Relaxed structures: Fm-3m SrF2(111) on P42/nmc HfO2(101)

3 cells of SrF2(111) on 2 of HfO2(101), with [11-2] along [010]; the film is strained by +2.3% and +0.8% in the plane and −1.3% along its normal. The learned potential PET-MAD placed the film on the substrate, for up to three pairs of terminations. DFT then relaxed up to 6 Å on each side of the interface, with the rest of the substrate held and the rest of the film rigid, and the same atoms of each slab alone.

The interface (36 F, 28 Hf, 56 O and 18 Sr atoms), relaxed in r2SCAN+rVV10:
138
Lattice="-7.1284 0 0 -3.5642 -6.265 0 0 0 53.76" pbc="T T F"
O -5.362 -0.582 7.395
O -1.798 -0.582 7.395
O -7.128 -4.027 7.598
O -3.564 -4.027 7.598
Hf -8.917 -4.963 8.229
Hf -5.352 -4.963 8.229
Hf -7.116 -1.741 8.326
Hf -3.552 -1.741 8.326
O -5.343 -2.621 8.91
O -1.778 -2.621 8.91
O -7.134 -6.151 9.155
O -3.57 -6.151 9.155
O -8.915 -4.756 10.297
O -5.35 -4.756 10.297
O -7.126 -2.003 10.559
O -3.562 -2.003 10.559
Hf -7.127 -5.988 11.199
Hf -3.563 -5.988 11.199
Hf -5.347 -2.885 11.155
Hf -1.783 -2.885 11.155
O -5.346 -0.586 11.782
O -1.782 -0.586 11.782
O -7.128 -4.116 12.049
O -3.564 -4.116 12.049
O -5.346 -2.7 13.239
O -1.782 -2.7 13.239
O -7.129 -6.243 13.524
O -3.564 -6.243 13.524
Hf -7.128 -3.965 14.114
Hf -3.564 -3.965 14.114
Hf -5.346 -0.832 14.114
Hf -1.782 -0.832 14.114
O -8.911 -4.819 14.705
O -5.346 -4.819 14.705
O -7.128 -2.097 14.989
O -3.564 -2.097 14.989
O -5.346 -0.672 16.171
O -1.782 -0.672 16.171
O -7.128 -4.215 16.455
O -3.564 -4.215 16.455
Hf -8.911 -5.069 17.046
Hf -5.346 -5.069 17.046
Hf -7.129 -1.937 17.046
Hf -3.564 -1.937 17.046
O -5.346 -2.791 17.636
O -1.782 -2.791 17.636
O -7.128 -0.069 17.92
O -3.564 -0.069 17.92
O -8.911 -4.909 19.102
O -5.346 -4.909 19.102
O -7.128 -2.188 19.386
O -3.564 -2.188 19.386
Hf -7.128 -6.174 19.977
Hf -3.564 -6.174 19.977
Hf -5.346 -3.042 19.977
Hf -1.782 -3.042 19.977
O -5.346 -0.763 20.567
O -1.782 -0.763 20.567
O -7.128 -4.306 20.852
O -3.564 -4.306 20.852
O -1.819 -2.939 22.028
O -5.103 -2.786 22.021
O -0.1 -0.101 22.28
O -3.557 -0.181 22.466
Hf -3.607 -4.107 22.873
Hf -5.486 -0.972 22.874
Hf -7.281 -4.248 22.989
Hf -1.782 -1.102 22.983
O -9.05 -5.108 23.547
O -7.109 -2.316 23.616
O -5.377 -4.739 23.689
O -3.161 -2.445 24.075
O -5.276 -1.077 24.877
O -1.235 -0.593 24.894
O -7.367 -4.34 25.236
Hf -7.185 -2.124 25.745
Hf -5.525 -5.175 25.851
O -3.454 -4.486 25.886
Hf -8.894 -5.636 26.004
Hf -3.62 -2.328 26.063
O -5.521 -3.169 26.471
O -3.434 -0.3 26.524
O -1.72 -2.504 26.789
O -6.448 -0.707 27.096
F -5.015 -5.503 27.853
F -8.281 -4.856 27.955
F -4.112 -2.334 28.377
Sr -6.62 -2.306 29.022
Sr -3.205 -4.422 29.12
Sr -3.221 -0.243 29.119
F -1.823 -2.274 29.905
F -5.659 -4.348 30.006
F -5.631 -0.246 29.974
F -3.164 -4.366 31.573
F -6.7 -2.282 31.614
F -3.169 -0.229 31.604
Sr -5.55 -4.37 32.433
Sr -1.95 -2.291 32.396
Sr -5.544 -0.216 32.432
F -7.918 -4.38 33.225
F -4.354 -2.292 33.225
F -0.789 -0.204 33.225
F -5.533 -4.379 34.903
F -1.969 -2.291 34.903
F -5.533 -0.203 34.903
Sr -7.913 -4.379 35.709
Sr -4.349 -2.291 35.709
Sr -0.785 -0.203 35.709
F -3.166 -4.38 36.515
F -6.73 -2.292 36.515
F -3.166 -0.204 36.515
F -7.909 -4.379 38.193
F -4.345 -2.291 38.193
F -0.781 -0.203 38.193
Sr -3.161 -4.379 38.999
Sr -6.725 -2.291 38.999
Sr -3.161 -0.203 38.999
F -5.542 -4.38 39.805
F -1.978 -2.292 39.805
F -5.542 -0.204 39.805
F -3.157 -4.379 41.483
F -6.721 -2.291 41.483
F -3.157 -0.203 41.483
Sr -5.541 -4.379 42.291
Sr -1.976 -2.291 42.291
Sr -5.541 -0.202 42.291
F -7.917 -4.379 43.104
F -4.353 -2.291 43.104
F -0.788 -0.202 43.104
F -5.524 -4.379 44.754
F -1.96 -2.291 44.754
F -5.524 -0.202 44.754
Sr -7.905 -4.38 45.563
Sr -4.341 -2.292 45.563
Sr -0.777 -0.203 45.563
F -3.15 -4.376 46.343
F -6.715 -2.288 46.343
F -3.15 -0.2 46.343

The strained slab of Fm-3m SrF2(111) alone (36 F and 18 Sr atoms), relaxed in r2SCAN+rVV10:
54
Lattice="-7.1284 0 0 -3.5642 -6.265 0 0 0 32" pbc="T T F"
F -7.922 -4.375 7.007
F -4.358 -2.287 7.007
F -0.794 -0.199 7.007
Sr -3.17 -4.374 7.789
Sr -6.735 -2.286 7.789
Sr -3.17 -0.198 7.789
F -5.549 -4.374 8.601
F -1.985 -2.286 8.601
F -5.549 -0.198 8.601
F -3.159 -4.373 10.248
F -6.723 -2.285 10.248
F -3.159 -0.196 10.248
Sr -5.54 -4.372 11.066
Sr -1.976 -2.284 11.066
Sr -5.54 -0.196 11.066
F -7.921 -4.372 11.875
F -4.356 -2.284 11.875
F -0.792 -0.196 11.875
F -5.536 -4.371 13.553
F -1.972 -2.283 13.553
F -5.536 -0.195 13.553
Sr -7.916 -4.372 14.359
Sr -4.352 -2.283 14.359
Sr -0.787 -0.195 14.359
F -3.168 -4.372 15.165
F -6.732 -2.284 15.165
F -3.168 -0.196 15.165
F -7.912 -4.371 16.843
F -4.348 -2.283 16.843
F -0.783 -0.195 16.843
Sr -3.164 -4.372 17.649
Sr -6.728 -2.283 17.649
Sr -3.164 -0.195 17.649
F -5.544 -4.372 18.455
F -1.98 -2.284 18.455
F -5.544 -0.196 18.455
F -3.16 -4.371 20.133
F -6.724 -2.283 20.133
F -3.16 -0.195 20.133
Sr -5.543 -4.371 20.942
Sr -1.979 -2.283 20.942
Sr -5.543 -0.195 20.942
F -7.92 -4.371 21.754
F -4.355 -2.283 21.754
F -0.791 -0.194 21.754
F -5.526 -4.371 23.404
F -1.962 -2.283 23.404
F -5.526 -0.194 23.404
Sr -7.908 -4.372 24.213
Sr -4.343 -2.284 24.213
Sr -0.779 -0.195 24.213
F -3.153 -4.369 24.993
F -6.717 -2.28 24.993
F -3.153 -0.192 24.993
